Relaxed structures: Y2SeO6

Biaxial strain was applied to Y2SeO6 in the (110) plane. Positive strain is tensile. Indices refer to the conventional cell of the ordered crystal (I-42m). The atoms and the rest of the lattice relaxed, so that the only stress is the imposed one.

Y2SeO6 (I-42m), relaxed in r2SCAN (VASP):
{"group": "I-42m", "cell": {"a": 4.033, "c": 14.942}, "sites": [["O", "4d", 0, 0.5, 0.25], ["O", "8i", 0.2276, 0.2276, 0.0671], ["Se", "2a", 0, 0, 0], ["Y", "4e", 0, 0, 0.3194]]}

Y2SeO6 (I-42m), -1% biaxial strain in the (110) plane, relaxed in r2SCAN (VASP):
{"group": "Fmm2", "cell": {"a": 5.646, "b": 5.746, "c": 14.792}, "sites": [["O", "8b", 0.25, 0.25, 0.2503], ["O", "8c", 0, 0.2259, 0.9322], ["O", "8d", 0.2303, 0, 0.0669], ["Se", "4a", 0, 0, 0.9997], ["Y", "4a", 0, 0, 0.3199], ["Y", "4a", 0, 0, 0.6814]]}

Y2SeO6 (I-42m), -1% biaxial strain in the (110) plane, relaxed in PBEsol (GPAW):
{"group": "Fmm2", "cell": {"a": 5.604, "b": 5.704, "c": 14.757}, "sites": [["O", "8b", 0.25, 0.25, 0.2504], ["O", "8c", 0, 0.2285, 0.9315], ["O", "8d", 0.2331, 0, 0.0676], ["Se", "4a", 0, 0, 0.9997], ["Y", "4a", 0, 0, 0.3195], ["Y", "4a", 0, 0, 0.6819]]}

Y2SeO6 (I-42m), -2% biaxial strain in the (110) plane, relaxed in r2SCAN (VASP):
{"group": "Fmm2", "cell": {"a": 5.589, "b": 5.792, "c": 14.643}, "sites": [["O", "8b", 0.25, 0.25, 0.2507], ["O", "8c", 0, 0.2239, 0.9315], ["O", "8d", 0.2332, 0, 0.0667], ["Se", "4a", 0, 0, 0.9994], ["Y", "4a", 0, 0, 0.3205], ["Y", "4a", 0, 0, 0.6824]]}

Y2SeO6 (I-42m), -2% biaxial strain in the (110) plane, relaxed in PBEsol (GPAW):
{"group": "Fmm2", "cell": {"a": 5.547, "b": 5.75, "c": 14.608}, "sites": [["O", "8b", 0.25, 0.25, 0.2507], ["O", "8c", 0, 0.2265, 0.9307], ["O", "8d", 0.236, 0, 0.0673], ["Se", "4a", 0, 0, 0.9994], ["Y", "4a", 0, 0, 0.3201], ["Y", "4a", 0, 0, 0.6828]]}

Y2SeO6 (I-42m), -3% biaxial strain in the (110) plane, relaxed in r2SCAN (VASP):
{"group": "Fmm2", "cell": {"a": 5.532, "b": 5.839, "c": 14.493}, "sites": [["O", "8b", 0.25, 0.25, 0.2511], ["O", "8c", 0, 0.2219, 0.9307], ["O", "8d", 0.2361, 0, 0.0663], ["Se", "4a", 0, 0, 0.9991], ["Y", "4a", 0, 0, 0.3212], ["Y", "4a", 0, 0, 0.6834]]}

Y2SeO6 (I-42m), -3% biaxial strain in the (110) plane, relaxed in PBEsol (GPAW):
{"group": "Fmm2", "cell": {"a": 5.491, "b": 5.798, "c": 14.459}, "sites": [["O", "8b", 0.25, 0.25, 0.2511], ["O", "8c", 0, 0.2244, 0.93], ["O", "8d", 0.239, 0, 0.067], ["Se", "4a", 0, 0, 0.9991], ["Y", "4a", 0, 0, 0.3208], ["Y", "4a", 0, 0, 0.6839]]}

Y2SeO6 (I-42m), -3% biaxial strain in the (110) plane, other dimensions held, relaxed in r2SCAN (VASP):
{"group": "Fmm2", "cell": {"a": 5.532, "b": 5.703, "c": 14.493}, "sites": [["O", "8b", 0.25, 0.25, 0.2507], ["O", "8c", 0, 0.2267, 0.9314], ["O", "8d", 0.2349, 0, 0.0669], ["Se", "4a", 0, 0, 0.9995], ["Y", "4a", 0, 0, 0.3206], ["Y", "4a", 0, 0, 0.6821]]}

Y2SeO6 (I-42m), -3% biaxial strain in the (110) plane, other dimensions held, relaxed in PBEsol (GPAW):
{"group": "Fmm2", "cell": {"a": 5.491, "b": 5.66, "c": 14.459}, "sites": [["O", "8b", 0.25, 0.25, 0.2507], ["O", "8c", 0, 0.2295, 0.9307], ["O", "8d", 0.2378, 0, 0.0675], ["Se", "4a", 0, 0, 0.9995], ["Y", "4a", 0, 0, 0.3201], ["Y", "4a", 0, 0, 0.6826]]}
